Relaxed surfaces of InBiPb3 (Cm)

Miller indices refer to the conventional cell with roughly a = 11.0 Å, b = 4.9 Å, c = 7.8 Å, beta = 135.0°. A slab's termination, or an adsorbate's site, needn't be the most stable one. Unless it was free, the lattice is the bulk crystal's, which may come from another functional.

A (001) slab (3 Bi, 3 In and 9 Pb atoms), relaxed in r2SCAN+rVV10 with the first 5 atoms held:
15
Lattice="4.9965 0 0 2.4983 5.6592 0 0 0 29.288" pbc="T T F"
Pb 2.498 0.936 12.533
Pb 2.498 4.413 13.641
Bi 4.997 1.954 14.696
In 4.997 5.261 15.739
Pb 2.498 2.973 16.755
Pb 4.997 0.922 7.588
Pb 4.997 4.205 8.379
Bi 2.498 2.042 9.363
In 2.498 5.37 10.432
Pb 4.997 3.399 11.521
Pb 4.997 0.535 17.724
Pb 4.997 4.213 18.973
Bi 2.498 1.741 19.952
In 2.498 5.142 21.081
Pb 4.997 2.672 21.815

A (201) slab (6 Bi, 6 In and 18 Pb atoms), relaxed in r2SCAN+rVV10 with the first 10 atoms held:
30
Lattice="4.9965 0 0 2.4983 12.8261 0 0 0 26.2662" pbc="T T F"
Pb 4.997 2.612 11.916
In 2.498 5.116 11.937
Pb 4.997 12.809 11.91
Bi 4.997 7.689 11.96
Pb 2.498 10.364 12.016
Pb 4.997 5.136 14.25
Bi 4.997 0.015 14.3
Pb 2.498 7.765 14.256
In 4.997 10.269 14.277
Pb 2.498 2.691 14.356
In 5.028 7.694 7.041
Pb 4.924 2.599 7.237
Pb 2.614 5.219 7.317
Bi 2.478 9.875 7.349
Pb 2.871 0.003 7.367
Bi 2.384 2.599 9.335
Pb 4.973 10.294 9.448
In 2.663 12.776 9.519
Pb 5.046 5.231 9.564
Pb 2.503 7.607 9.613
Pb 5.004 7.778 16.642
Pb 2.503 0.144 16.735
In 5 2.744 16.687
Pb 2.525 10.42 16.74
Bi 2.475 5.187 16.909
Bi 5.044 10.128 18.808
Pb 4.999 0.391 18.893
Pb 2.502 2.677 18.983
Pb 4.966 5.382 18.985
In 2.526 7.839 19.193

A (100) slab (8 Bi, 8 In and 24 Pb atoms), relaxed in r2SCAN+rVV10 with the first 18 atoms held:
40
Lattice="4.9965 0 0 0 16.0443 0 0 0 29.4245" pbc="T T F"
Bi 0 6.668 11.744
Bi 0 14.69 11.744
Pb 2.498 1.189 12.578
Pb 2.498 9.211 12.578
Pb 0 3.558 13.189
Pb 0 11.581 13.189
Pb 2.498 6.072 13.961
Pb 2.498 14.094 13.961
In 0 0.438 14.712
In 0 8.46 14.712
Bi 2.498 2.892 15.485
Bi 2.498 10.914 15.485
Pb 0 5.435 16.319
Pb 0 13.457 16.319
Pb 2.498 7.805 16.93
Pb 2.498 15.827 16.93
Pb 0 2.296 17.703
Pb 0 10.318 17.703
In 0 0.591 7.255
Bi 2.498 2.579 7.899
Bi 2.498 11.466 8.51
Pb 0 13.618 8.653
Pb 0 5.175 8.831
Pb 2.498 15.864 9.512
Pb 2.498 7.405 9.602
Pb 0 2.142 10.188
Pb 0 9.963 10.182
In 2.498 4.343 10.907
In 2.498 12.39 11.277
In 2.498 12.553 18.354
In 2.498 4.547 18.527
Bi 0 15.128 19.262
Bi 0 6.832 19.353
Pb 2.498 1.375 19.894
Pb 2.498 9.437 19.936
Pb 0 3.847 20.585
Pb 0 11.676 20.686
Pb 2.498 14.039 21.054
Pb 2.498 6.468 21.474
In 0 8.71 22.01
